Relaxed surfaces of MgReN2 (P63/mmc)

Miller indices refer to the conventional cell with roughly a = 2.9 Å, c = 10.6 Å. A slab's termination, or an adsorbate's site, needn't be the most stable one. Unless it was free, the lattice is the bulk crystal's, which may come from another functional.

A (10-10) slab (10 Mg, 20 N and 10 Re atoms, net moment 0.4 μB), relaxed in r2SCAN:
40
Lattice="2.8969 0 0 0 10.7107 0 0 0 27.9003" pbc="T T F"
Re 1.448 2.678 7.58
N 0 1.35 8.217
N 0 4.005 8.217
Mg 1.448 5.446 8.81
Mg 1.448 10.62 8.81
N 0 6.739 9.722
N 0 9.327 9.722
Re 0 2.678 9.898
Re 1.448 8.033 10.478
N 1.448 1.422 10.725
N 1.448 3.934 10.725
Mg 0 5.376 11.388
Mg 0 10.69 11.388
N 1.448 6.789 12.231
N 1.448 9.278 12.231
Re 1.448 2.678 12.441
Re 0 8.033 13.044
N 0 1.253 13.119
N 0 4.103 13.119
Mg 1.448 5.377 13.957
Mg 1.448 10.69 13.957
Re 0 2.678 14.712
N 0 6.771 14.755
N 0 9.295 14.755
N 1.448 1.401 15.634
N 1.448 3.955 15.634
Re 1.448 8.033 15.634
Mg 0 0.08 16.499
Mg 0 5.275 16.499
N 1.448 6.726 17.233
N 1.448 9.34 17.233
Re 1.448 2.678 17.418
Re 0 8.033 18.011
N 0 1.389 18.172
N 0 3.967 18.172
Mg 1.448 0.081 19.067
Mg 1.448 5.274 19.067
N 0 6.715 19.701
N 0 9.351 19.701
Re 1.448 8.033 20.34

A (20-21) slab (18 Mg, 36 N and 18 Re atoms, net moment 1.7 μB), relaxed in r2SCAN with the first 29 atoms held:
72
Lattice="2.8969 0 0 1.4485 21.5679 0 0 0 27.1866" pbc="T T F"
N 2.897 16.919 11.467
Mg 2.897 4.735 11.724
N 1.448 11.503 11.675
N 2.897 19.536 11.774
N 1.448 14.12 11.982
Re 1.448 1.979 12.244
Mg 2.897 10.054 12.347
Re 1.448 18.13 12.451
N 1.448 5.989 12.713
N 2.897 0.573 12.921
N 1.448 8.606 13.02
Mg 2.897 15.373 12.97
N 2.897 3.19 13.227
Re 1.448 12.617 13.489
Mg 2.897 20.692 13.593
Re 2.897 7.2 13.697
N 1.448 16.627 13.959
Mg 1.448 4.444 14.216
N 2.897 11.211 14.167
N 1.448 19.244 14.266
N 2.897 13.828 14.473
Re 2.897 1.687 14.735
Mg 1.448 9.763 14.839
Re 2.897 17.838 14.943
N 2.897 5.697 15.205
N 1.448 0.281 15.413
N 2.897 8.314 15.512
Mg 1.448 15.082 15.462
N 1.448 2.898 15.719
Re 1.448 2.564 7.555
N 2.897 1.176 8.03
N 2.897 3.797 8.342
Mg 2.897 21.213 8.488
Re 1.448 13.037 8.758
N 1.448 17.465 9.075
Mg 1.448 5.141 9.163
N 2.897 11.679 9.243
N 1.448 19.901 9.305
N 2.897 14.281 9.539
Mg 1.448 10.212 9.757
Re 2.897 2.271 9.855
Re 2.897 18.482 9.906
Mg 1.448 15.714 10.097
N 2.897 6.295 10.239
N 1.448 0.908 10.485
N 2.897 8.849 10.541
N 1.448 3.454 10.79
Re 2.897 12.889 11.08
Mg 1.448 20.976 11.057
Re 1.448 7.489 11.153
Re 1.448 6.911 16.104
Re 2.897 12.306 16.05
Mg 1.448 20.454 16.152
N 2.897 16.369 16.399
Mg 2.897 4.104 16.739
N 1.448 10.933 16.667
N 2.897 18.944 16.698
N 1.448 13.508 16.957
Re 1.448 1.411 17.325
Re 1.448 17.567 17.326
Mg 2.897 9.502 17.443
N 1.448 5.417 17.538
N 2.897 0.034 17.947
N 1.448 7.983 18.011
Mg 2.897 14.689 18.021
N 2.897 2.598 18.23
Re 2.897 6.566 18.443
Mg 2.897 20.21 18.716
N 1.448 16.052 18.836
Mg 1.448 4.001 19.218
N 1.448 18.683 19.151
Re 2.897 17.292 19.622
